Relaxed structures: amorphous Al0.8Ba0.2O0.85N0.37 on GaN

The learned potential PET-MAD made the insulator by melting and quenching. DFT then relaxed each cell, the stacks only partly.

A periodic stack with two interfaces, and hydrogen caps where the channel is cut (Al48Ba12Ga120H18N144O57), relaxed in r2SCAN:
399
Lattice="9.5674 5.5237 0 -9.5674 5.5237 0 0 0 49.6034" pbc="T T T"
Ga -3.193 5.478 -0.002
Ga -0.027 5.491 0.041
Ga 6.486 5.466 0.004
Ga -4.76 8.295 0.001
Ga 4.787 8.247 0.291
N 0.009 1.8 0.609
N 1.568 4.548 0.631
N 4.833 4.631 0.618
N 3.169 7.315 0.597
N 6.403 7.32 0.62
N -6.354 7.352 0.636
N -1.524 10.064 0.632
N 1.593 10.105 0.647
N -4.794 4.57 0.67
N -1.607 4.582 0.693
N -3.186 7.328 0.664
N -0.012 7.324 0.67
Ga 0.005 1.835 2.575
Ga -4.784 4.62 2.629
Ga -1.597 4.604 2.607
Ga 1.585 4.593 2.588
Ga 4.792 4.606 2.579
Ga -6.374 7.366 2.582
Ga -3.185 7.363 2.589
Ga -0.008 7.362 2.595
Ga 3.168 7.351 2.603
Ga 6.398 7.352 2.615
Ga -1.577 10.112 2.592
Ga 1.591 10.127 2.587
N 0 0 3.237
N -4.784 2.762 3.237
N -1.595 2.762 3.237
N 1.595 2.762 3.237
N 4.784 2.762 3.237
N -6.378 5.524 3.237
N -3.189 5.524 3.237
N 0 5.524 3.237
N 3.189 5.524 3.237
N 6.378 5.524 3.237
N -1.595 8.286 3.237
N 1.595 8.286 3.237
Ga 0 0 5.194
Ga -4.784 2.762 5.194
Ga -1.595 2.762 5.194
Ga 1.595 2.762 5.194
Ga 4.784 2.762 5.194
Ga -6.378 5.524 5.194
Ga -3.189 5.524 5.194
Ga 0 5.524 5.194
Ga 3.189 5.524 5.194
Ga 6.378 5.524 5.194
Ga -1.595 8.286 5.194
Ga 1.595 8.286 5.194
N -3.189 1.841 5.835
N 0 1.841 5.835
N 3.189 1.841 5.835
N -7.973 4.603 5.835
N -4.784 4.603 5.835
N -1.595 4.603 5.835
N 1.595 4.603 5.835
N 4.784 4.603 5.835
N 7.973 4.603 5.835
N -3.189 7.365 5.835
N 0 7.365 5.835
N 3.189 7.365 5.835
Ga -3.189 1.841 7.791
Ga 0 1.841 7.791
Ga 3.189 1.841 7.791
Ga -7.973 4.603 7.791
Ga -4.784 4.603 7.791
Ga -1.595 4.603 7.791
Ga 1.595 4.603 7.791
Ga 4.784 4.603 7.791
Ga 7.973 4.603 7.791
Ga -3.189 7.365 7.791
Ga 0 7.365 7.791
Ga 3.189 7.365 7.791
N 0 0 8.432
N -4.784 2.762 8.432
N -1.595 2.762 8.432
N 1.595 2.762 8.432
N 4.784 2.762 8.432
N -6.378 5.524 8.432
N -3.189 5.524 8.432
N 0 5.524 8.432
N 3.189 5.524 8.432
N 6.378 5.524 8.432
N -1.595 8.286 8.432
N 1.595 8.286 8.432
Ga 0 0 10.389
Ga -4.784 2.762 10.389
Ga -1.595 2.762 10.389
Ga 1.595 2.762 10.389
Ga 4.784 2.762 10.389
Ga -6.378 5.524 10.389
Ga -3.189 5.524 10.389
Ga 0 5.524 10.389
Ga 3.189 5.524 10.389
Ga 6.378 5.524 10.389
Ga -1.595 8.286 10.389
Ga 1.595 8.286 10.389
N -3.189 1.841 11.029
N 0 1.841 11.029
N 3.189 1.841 11.029
N -7.973 4.603 11.029
N -4.784 4.603 11.029
N -1.595 4.603 11.029
N 1.595 4.603 11.029
N 4.784 4.603 11.029
N 7.973 4.603 11.029
N -3.189 7.365 11.029
N 0 7.365 11.029
N 3.189 7.365 11.029
H -3.189 1.841 12.049
H 0 1.841 12.049
H 3.189 1.841 12.049
H -7.973 4.603 12.049
H -1.595 4.603 12.049
H 4.784 4.603 12.049
H -3.189 7.365 12.049
H 0 7.365 12.049
H 3.189 7.365 12.049
H -3.189 1.841 16.009
H 0 1.841 16.009
H 3.189 1.841 16.009
H -7.973 4.603 16.009
H -1.595 4.603 16.009
H 4.784 4.603 16.009
H -3.189 7.365 16.009
H 0 7.365 16.009
H 3.189 7.365 16.009
N -3.189 1.841 17.029
N 0 1.841 17.029
N 3.189 1.841 17.029
N -7.973 4.603 17.029
N -4.784 4.603 17.029
N -1.595 4.603 17.029
N 1.595 4.603 17.029
N 4.784 4.603 17.029
N 7.973 4.603 17.029
N -3.189 7.365 17.029
N 0 7.365 17.029
N 3.189 7.365 17.029
Ga 0 0 17.669
Ga -4.784 2.762 17.669
Ga -1.595 2.762 17.669
Ga 1.595 2.762 17.669
Ga 4.784 2.762 17.669
Ga -6.378 5.524 17.669
Ga -3.189 5.524 17.669
Ga 0 5.524 17.669
Ga 3.189 5.524 17.669
Ga 6.378 5.524 17.669
Ga -1.595 8.286 17.669
Ga 1.595 8.286 17.669
N 0 0 19.626
N -4.784 2.762 19.626
N -1.595 2.762 19.626
N 1.595 2.762 19.626
N 4.784 2.762 19.626
N -6.378 5.524 19.626
N -3.189 5.524 19.626
N 0 5.524 19.626
N 3.189 5.524 19.626
N 6.378 5.524 19.626
N -1.595 8.286 19.626
N 1.595 8.286 19.626
Ga -3.189 1.841 20.266
Ga 0 1.841 20.266
Ga 3.189 1.841 20.266
Ga -7.973 4.603 20.266
Ga -4.784 4.603 20.266
Ga -1.595 4.603 20.266
Ga 1.595 4.603 20.266
Ga 4.784 4.603 20.266
Ga 7.973 4.603 20.266
Ga -3.189 7.365 20.266
Ga 0 7.365 20.266
Ga 3.189 7.365 20.266
N -3.189 1.841 22.223
N 0 1.841 22.223
N 3.189 1.841 22.223
N -7.973 4.603 22.223
N -4.784 4.603 22.223
N -1.595 4.603 22.223
N 1.595 4.603 22.223
N 4.784 4.603 22.223
N 7.973 4.603 22.223
N -3.189 7.365 22.223
N 0 7.365 22.223
N 3.189 7.365 22.223
Ga 0 0 22.863
Ga -4.784 2.762 22.863
Ga -1.595 2.762 22.863
Ga 1.595 2.762 22.863
Ga 4.784 2.762 22.863
Ga -6.378 5.524 22.863
Ga -3.189 5.524 22.863
Ga 0 5.524 22.863
Ga 3.189 5.524 22.863
Ga 6.378 5.524 22.863
Ga -1.595 8.286 22.863
Ga 1.595 8.286 22.863
N 0 0 24.82
N -4.784 2.762 24.82
N -1.595 2.762 24.82
N 1.595 2.762 24.82
N 4.784 2.762 24.82
N -6.378 5.524 24.82
N -3.189 5.524 24.82
N 0 5.524 24.82
N 3.189 5.524 24.82
N 6.378 5.524 24.82
N -1.595 8.286 24.82
N 1.595 8.286 24.82
Ga -7.981 4.615 25.439
Ga 4.779 4.598 25.431
Ga 7.977 4.61 25.444
Ga 3.202 7.369 25.447
Ga -3.183 1.846 25.457
Ga 0 1.848 25.472
Ga 3.187 1.856 25.464
Ga -4.775 4.608 25.485
Ga -1.607 4.616 25.499
Ga 1.579 4.603 25.5
Ga -3.188 7.368 25.496
Ga -0.004 7.367 25.469
N 4.734 4.618 27.34
N -3.171 1.869 27.394
N 0.001 1.893 27.413
N 3.173 1.89 27.404
N -8.001 4.65 27.37
N -1.642 4.677 27.442
N 7.975 4.662 27.36
N -3.174 7.429 27.447
N 0.014 7.416 27.439
N 3.227 7.394 27.403
N -4.79 4.63 27.461
N 1.535 4.642 27.516
Ga 1.628 8.338 27.946
Ga -4.723 2.788 28.048
Ga 3.18 5.539 27.994
Ga 6.333 5.512 27.977
Ga -6.4 5.562 27.966
Ga -1.58 8.384 28.045
Ga -0.024 0.058 28.071
Ga -1.587 2.827 28.061
Ga 1.575 2.776 28.116
Ga 4.783 2.812 28.08
Ga -0.078 5.604 28.133
Ga -3.241 5.618 28.242
N 6.271 5.412 29.845
O -6.659 5.708 29.815
O 2.076 8.55 29.768
O 3.328 5.71 29.87
O -1.314 8.703 29.884
N 0.013 0.065 29.999
O 1.546 2.554 30.035
N -1.59 2.851 29.978
N 4.586 2.867 29.96
O -0.473 5.804 29.99
O 4.978 7.995 30.003
N -3.248 5.693 30.125
Al -7.978 4.682 30.474
Al 6.591 7.146 30.537
Al 3.324 7.398 30.457
Al 3.136 1.821 30.569
Al -1.784 4.645 30.607
Al 7.915 4.902 30.636
Al 4.695 4.636 30.652
Al -0.113 1.838 30.797
Al -1.079 7.308 30.991
Al -3.923 7.197 31.077
N 7.586 6.345 31.881
O -5.477 6.834 31.974
O -2.516 7.731 31.97
O 0.261 7.488 32.062
O 3.111 7.548 32.139
O -7.726 4.49 32.159
O -1.521 4.747 32.301
O 4.357 4.769 32.328
Ba -4.819 4.34 32.384
O 0.375 2.198 32.461
Ba 1.431 5.042 32.639
Al 1.641 8.359 32.693
Al -1.083 1.541 33.342
Al -1.76 4.498 34.034
Ba 5.853 5.522 34.294
O 8.791 5.634 34.321
Ba -1.303 7.709 34.445
O 1.516 8.058 34.365
Ba 2.017 1.216 34.5
N -1.927 2.732 34.466
O -3.174 5.52 34.477
O -5.81 4.531 34.685
O -0.281 5.285 34.717
Al 2.403 9.109 35.429
Al -4.602 5.558 35.511
Al -0.548 10.691 36.007
O -5.601 6.919 36.071
Al -1.38 2.648 36.222
N 1.222 10.341 36.208
Al 0.398 5.105 36.403
O 0.243 3.319 36.592
O 2.11 5.448 36.579
N -1.803 9.488 36.647
Al 3.422 6.541 36.816
O -1.396 0.997 36.913
N 3.057 8.303 36.949
O -4.055 5.378 37.2
N 5.092 5.961 37.212
O -2.212 3.523 37.499
N -0.779 6.266 37.472
Al 6.825 5.386 37.717
Al -2.383 5.235 37.76
Al -5.443 6.508 37.843
Al -0.913 8.36 37.764
Al 1.984 9.657 37.753
O -6.596 5.343 38.521
Ba -4.537 3.073 38.593
O 0.7 8.78 38.619
Ba -0.086 2.108 39.066
N -4.977 7.746 39.056
N -1.731 8.132 39.35
Al -0.961 6.483 39.394
Ba 3.55 4.421 39.458
N 7.193 5.517 39.594
N -2.57 5.596 39.592
Al -3.403 7.499 39.891
Al 0.95 8.354 40.351
O 0.951 3.826 40.622
O 0.395 6.602 40.577
O 2.676 8.473 40.626
Al -1.772 9.519 40.559
O -2.157 2.708 40.775
Al -2.673 4.408 40.939
Al 6.804 6.593 40.993
O -0.062 9.473 41.274
O -4.327 4.181 41.424
O 4.976 6.836 41.499
N -3.219 8.604 41.481
Al 0.309 5.09 41.58
Al 4.059 8.478 41.679
O -1.44 5.052 42.098
Ba -7.504 5.436 42.496
O 7.693 5.992 42.483
Al 4.987 3.44 42.596
O 3.6 4.595 42.583
Al 4.722 6.05 43.111
O 3.313 8.908 43.224
O 0.918 5.149 43.273
O -5.139 7.463 43.269
Ba -1.643 2.865 43.541
Ba -2.285 7.14 43.541
O 5.751 4.707 43.799
O 5.557 7.399 44.022
Al 2.538 4.788 44.083
Al 7.436 5.265 44.059
O 3.357 6.369 44.391
Al 4.046 8.116 44.549
Al 0.098 5.448 44.855
Al -5.813 7.369 44.858
N -7.361 6.451 45.099
O -1.609 9.479 45.128
O 3.531 3.588 45.331
O -1.461 4.771 45.327
O 7.851 6.484 45.337
O -0.044 7.086 45.313
O 1.379 4.589 45.59
O -4.368 6.655 45.756
N -5.355 3.405 46.161
Ba 5.05 5.649 46.294
Al 2.42 3.851 46.75
Al -4.826 5.125 46.697
Al -7.784 6.391 46.823
Al -1.349 9.779 46.817
Al -1.379 1.326 46.981
Al -0.032 7.243 47.033
Al 2.669 9.176 47.024
Al -1.677 4.599 47.07
Al -3.342 7.303 47.161
O 0.053 0.16 47.465
N -1.639 8.134 47.599
O 1.76 2.489 47.695
N -1.573 2.909 47.709
N -6.481 5.34 47.705
N -3.242 5.484 47.703
N 1.344 8.23 47.697
O 3.057 5.098 47.794
O 7.151 5.5 47.764
O -0.315 5.612 47.796
O -4.506 8.414 47.816
Ga -1.6 8.209 49.549
Ga 1.61 2.709 49.582
Ga -1.574 2.789 49.553
Ga 3.165 5.445 49.568
Ga -6.382 5.503 49.578
Ga 1.533 8.258 49.555
Ga 0.039 11.018 49.581

A periodic stack with two interfaces, and hydrogen caps where the channel is cut (Al48Ba12Ga120H18N144O57), relaxed in r2SCAN:
399
Lattice="9.5674 5.5237 0 -9.5674 5.5237 0 0 0 50.1003" pbc="T T T"
Ga 1.59 8.269 0.02
Ga 6.38 5.445 0.106
Ga 3.203 5.527 0.21
Ga -1.577 8.279 0.15
Ga -3.208 5.528 0.338
N -6.389 7.293 0.539
N 0.039 1.875 0.589
N -4.798 4.556 0.564
N -1.617 4.563 0.614
N 6.416 7.333 0.596
N 1.594 10.113 0.641
N 4.766 4.52 0.685
N 1.575 4.56 0.663
N 0.001 7.331 0.698
N -3.221 7.376 0.669
N 3.191 7.387 0.718
N -1.532 10.125 0.685
Ga 0.011 1.846 2.539
Ga -6.383 7.359 2.527
Ga -3.182 1.844 2.557
Ga -4.814 4.584 2.584
Ga -1.577 4.583 2.604
Ga 1.587 4.586 2.593
Ga 4.784 4.584 2.606
Ga 7.994 4.614 2.606
Ga -3.202 7.39 2.629
Ga 0.01 7.361 2.614
Ga 3.187 7.377 2.62
Ga 1.588 10.129 2.568
N 0 0 3.237
N -4.784 2.762 3.237
N -1.595 2.762 3.237
N 1.595 2.762 3.237
N 4.784 2.762 3.237
N -6.378 5.524 3.237
N -3.189 5.524 3.237
N 0 5.524 3.237
N 3.189 5.524 3.237
N 6.378 5.524 3.237
N -1.595 8.286 3.237
N 1.595 8.286 3.237
Ga 0 0 5.194
Ga -4.784 2.762 5.194
Ga -1.595 2.762 5.194
Ga 1.595 2.762 5.194
Ga 4.784 2.762 5.194
Ga -6.378 5.524 5.194
Ga -3.189 5.524 5.194
Ga 0 5.524 5.194
Ga 3.189 5.524 5.194
Ga 6.378 5.524 5.194
Ga -1.595 8.286 5.194
Ga 1.595 8.286 5.194
N -3.189 1.841 5.834
N 0 1.841 5.834
N 3.189 1.841 5.834
N -7.973 4.603 5.834
N -4.784 4.603 5.834
N -1.595 4.603 5.834
N 1.595 4.603 5.834
N 4.784 4.603 5.834
N 7.973 4.603 5.834
N -3.189 7.365 5.834
N 0 7.365 5.834
N 3.189 7.365 5.834
Ga -3.189 1.841 7.791
Ga 0 1.841 7.791
Ga 3.189 1.841 7.791
Ga -7.973 4.603 7.791
Ga -4.784 4.603 7.791
Ga -1.595 4.603 7.791
Ga 1.595 4.603 7.791
Ga 4.784 4.603 7.791
Ga 7.973 4.603 7.791
Ga -3.189 7.365 7.791
Ga 0 7.365 7.791
Ga 3.189 7.365 7.791
N 0 0 8.432
N -4.784 2.762 8.432
N -1.595 2.762 8.432
N 1.595 2.762 8.432
N 4.784 2.762 8.432
N -6.378 5.524 8.432
N -3.189 5.524 8.432
N 0 5.524 8.432
N 3.189 5.524 8.432
N 6.378 5.524 8.432
N -1.595 8.286 8.432
N 1.595 8.286 8.432
Ga 0 0 10.389
Ga -4.784 2.762 10.389
Ga -1.595 2.762 10.389
Ga 1.595 2.762 10.389
Ga 4.784 2.762 10.389
Ga -6.378 5.524 10.389
Ga -3.189 5.524 10.389
Ga 0 5.524 10.389
Ga 3.189 5.524 10.389
Ga 6.378 5.524 10.389
Ga -1.595 8.286 10.389
Ga 1.595 8.286 10.389
N -3.189 1.841 11.029
N 0 1.841 11.029
N 3.189 1.841 11.029
N -7.973 4.603 11.029
N -4.784 4.603 11.029
N -1.595 4.603 11.029
N 1.595 4.603 11.029
N 4.784 4.603 11.029
N 7.973 4.603 11.029
N -3.189 7.365 11.029
N 0 7.365 11.029
N 3.189 7.365 11.029
H -3.189 1.841 12.049
H 0 1.841 12.049
H 3.189 1.841 12.049
H -7.973 4.603 12.049
H -1.595 4.603 12.049
H 4.784 4.603 12.049
H -3.189 7.365 12.049
H 0 7.365 12.049
H 3.189 7.365 12.049
H -3.189 1.841 16.009
H 0 1.841 16.009
H 3.189 1.841 16.009
H -7.973 4.603 16.009
H -1.595 4.603 16.009
H 4.784 4.603 16.009
H -3.189 7.365 16.009
H 0 7.365 16.009
H 3.189 7.365 16.009
N -3.189 1.841 17.029
N 0 1.841 17.029
N 3.189 1.841 17.029
N -7.973 4.603 17.029
N -4.784 4.603 17.029
N -1.595 4.603 17.029
N 1.595 4.603 17.029
N 4.784 4.603 17.029
N 7.973 4.603 17.029
N -3.189 7.365 17.029
N 0 7.365 17.029
N 3.189 7.365 17.029
Ga 0 0 17.669
Ga -4.784 2.762 17.669
Ga -1.595 2.762 17.669
Ga 1.595 2.762 17.669
Ga 4.784 2.762 17.669
Ga -6.378 5.524 17.669
Ga -3.189 5.524 17.669
Ga 0 5.524 17.669
Ga 3.189 5.524 17.669
Ga 6.378 5.524 17.669
Ga -1.595 8.286 17.669
Ga 1.595 8.286 17.669
N 0 0 19.626
N -4.784 2.762 19.626
N -1.595 2.762 19.626
N 1.595 2.762 19.626
N 4.784 2.762 19.626
N -6.378 5.524 19.626
N -3.189 5.524 19.626
N 0 5.524 19.626
N 3.189 5.524 19.626
N 6.378 5.524 19.626
N -1.595 8.286 19.626
N 1.595 8.286 19.626
Ga -3.189 1.841 20.266
Ga 0 1.841 20.266
Ga 3.189 1.841 20.266
Ga -7.973 4.603 20.266
Ga -4.784 4.603 20.266
Ga -1.595 4.603 20.266
Ga 1.595 4.603 20.266
Ga 4.784 4.603 20.266
Ga 7.973 4.603 20.266
Ga -3.189 7.365 20.266
Ga 0 7.365 20.266
Ga 3.189 7.365 20.266
N -3.189 1.841 22.223
N 0 1.841 22.223
N 3.189 1.841 22.223
N -7.973 4.603 22.223
N -4.784 4.603 22.223
N -1.595 4.603 22.223
N 1.595 4.603 22.223
N 4.784 4.603 22.223
N 7.973 4.603 22.223
N -3.189 7.365 22.223
N 0 7.365 22.223
N 3.189 7.365 22.223
Ga 0 0 22.863
Ga -4.784 2.762 22.863
Ga -1.595 2.762 22.863
Ga 1.595 2.762 22.863
Ga 4.784 2.762 22.863
Ga -6.378 5.524 22.863
Ga -3.189 5.524 22.863
Ga 0 5.524 22.863
Ga 3.189 5.524 22.863
Ga 6.378 5.524 22.863
Ga -1.595 8.286 22.863
Ga 1.595 8.286 22.863
N 0 0 24.82
N -4.784 2.762 24.82
N -1.595 2.762 24.82
N 1.595 2.762 24.82
N 4.784 2.762 24.82
N -6.378 5.524 24.82
N -3.189 5.524 24.82
N 0 5.524 24.82
N 3.189 5.524 24.82
N 6.378 5.524 24.82
N -1.595 8.286 24.82
N 1.595 8.286 24.82
Ga -1.567 4.597 25.415
Ga 3.17 7.372 25.405
Ga -3.187 1.844 25.476
Ga -0.002 1.842 25.465
Ga 3.192 1.856 25.491
Ga -7.971 4.602 25.476
Ga -4.817 4.576 25.48
Ga 1.606 4.623 25.476
Ga 4.781 4.607 25.468
Ga -3.193 7.41 25.49
Ga 0 7.385 25.478
Ga -1.587 10.122 25.466
N -1.571 4.643 27.347
N 3.101 7.446 27.275
N -3.181 1.861 27.444
N -0.023 1.882 27.41
N 3.177 1.91 27.446
N -7.945 4.67 27.416
N 1.628 4.696 27.419
N 4.799 4.653 27.389
N -0.018 7.473 27.388
N -1.565 10.135 27.391
N -3.241 7.405 27.535
N -4.823 4.542 27.648
Ga -3.187 5.514 27.694
Ga 0.012 0.037 28.014
Ga 1.549 2.855 28.007
Ga 6.427 5.522 27.997
Ga -1.607 2.817 28.081
Ga -6.425 5.628 28.135
Ga 0.015 5.658 28.064
Ga 3.229 5.661 28.053
Ga 4.7 8.009 28.145
Ga 1.589 8.348 28.082
Ga 4.703 2.895 28.238
Ga -1.579 8.333 28.229
N 4.106 6.549 29.591
O 6.611 5.322 29.847
O 1.36 3.015 29.858
O -1.539 3.136 29.868
N -0.054 5.762 29.9
O 0.077 10.856 29.865
O -6.754 5.978 30.017
N 1.687 8.428 30.027
N 4.391 3.217 30.114
N -1.469 8.409 30.125
Al -0.101 4.024 30.473
Al 4.944 5.057 30.53
Al 0.033 7.455 30.594
Al -1.456 10.197 30.648
Al 2.814 2.325 30.681
Al -7.98 4.712 30.659
Al 3.029 7.402 30.835
Ba -3.37 6.479 31.141
O 2.474 6.105 31.922
Ba -2.414 2.162 32.234
O 5.099 5.61 32.177
N -0.174 4.141 32.251
N 8.215 5.327 32.308
O 3.964 8.199 32.271
O 2.426 2.378 32.365
O 0.122 7.255 32.439
N 1.656 9.991 32.499
Al 0.914 5.597 32.671
O -4.935 5.577 32.785
Al -6.088 4.29 33.085
Al 0.973 3.071 33.168
Al 3.831 6.486 33.152
Al -9.385 5.485 33.259
Al 0.985 8.435 33.542
Ba 6.588 4.37 34.021
O 1.665 4.573 33.975
N 0.37 1.62 34.114
N 2.116 7.332 34.511
O -0.053 9.614 34.491
Ba -6.446 6.998 34.723
N 4.36 5.789 34.799
O -6.382 4.424 34.863
O -2.518 1.515 35.003
Al 2.512 5.571 35.205
Al -0.806 1.792 35.535
Al 5.455 6.856 35.813
Al 2.838 8.486 35.828
Al -0.188 9.875 36.254
O -0.834 3.215 36.614
O -0.223 0.518 36.663
N 2.012 4.681 36.698
N 4.468 8.164 36.751
O -0.749 5.995 36.937
O 1.114 8.748 36.88
N -1.67 9.014 36.954
Al 0.27 4.535 37.091
O 6.08 6.033 37.423
O 4.689 3.601 37.484
Ba -3.091 4.754 37.535
Al -0.496 7.65 37.468
Al 6.411 4.259 37.735
Al 3.243 4.708 37.99
Al 4.88 7.19 38.287
Ba -0.998 1.545 38.873
O 0.252 4.239 38.923
N 3.438 6.35 38.913
Al 4.753 2.898 39.173
O -0.061 7.429 39.162
O -3.639 2.563 39.442
O -4.41 6.735 39.414
O 6.206 3.905 39.468
Ba 1.975 8.881 39.48
N 3.112 3.705 39.717
Al -0.228 5.817 39.815
O -1.914 5.391 39.877
Al 1.356 3.752 40.225
Al 3.072 5.579 40.479
O 0.272 10.788 40.515
Al -3.295 6.099 40.641
O 0.78 2.389 41.127
Al -4.08 2.849 41.121
N 1.173 5.52 41.104
O -3.965 4.657 41.52
O -6.621 5.874 41.526
O 3.734 8.487 41.493
Ba -1.924 9.806 41.514
Al -8.338 6.226 41.592
O 4.124 5.421 41.793
O -2.902 7.345 41.776
Al -5.652 4.596 42.14
O 6.256 7.299 42.323
Ba 3.831 2.843 42.44
Al 0.897 6.045 42.962
Al 5.129 6.09 42.997
O 0.897 0.827 43.32
Ba -0.534 3.052 43.297
O -0.863 5.81 43.408
Al -2.182 7.087 43.368
O 5.783 4.581 43.604
O -1.18 8.544 43.617
O 1.789 4.735 43.782
O 1.488 7.697 43.781
O -5.752 4.402 43.904
O 4.031 6.652 44.311
N -3.803 7.093 44.403
Al 3.117 8.249 44.402
Al 0.119 8.523 44.787
Al 5.697 3.392 44.917
Al 3.002 5.207 44.953
Al -5.037 5.834 45.003
Al -8.33 6.187 45.026
O 3.911 3.731 45.482
O -6.596 6.656 45.596
O 0.93 10.014 45.589
O 0.094 1.858 45.71
O -0.39 7.437 46.024
O 6.77 3.955 46.109
O 3.161 8.509 46.121
O -4.258 4.851 46.226
Ba -1.739 5.234 46.285
O 2.221 5.904 46.32
Ba 6.678 6.568 46.671
Al 3.403 2.536 46.921
Al -5.338 3.953 47.231
Al 0.217 1.952 47.508
Al 2.958 7.24 47.52
Al 1.392 10.01 47.475
Al 1.623 4.896 47.727
Al -0.099 7.406 47.732
Al -3.102 8.944 47.719
N 1.778 3.017 47.887
N -4.687 8.033 48.022
N 0.279 0.231 48.137
O -1.309 2.708 48.111
O -6.491 5.04 48.083
N 4.639 7.977 48.137
N 0.01 5.618 48.201
N 1.444 8.277 48.2
O -1.645 8.085 48.383
O 6.414 5.016 48.46
O 2.99 5.698 48.52
Ga -4.834 8.228 49.908
Ga 0.025 0.022 49.983
Ga -1.563 2.724 49.979
Ga 1.65 2.769 49.961
Ga -6.417 5.446 49.981
Ga 4.789 8.17 49.983
Ga -0.013 5.505 50.075
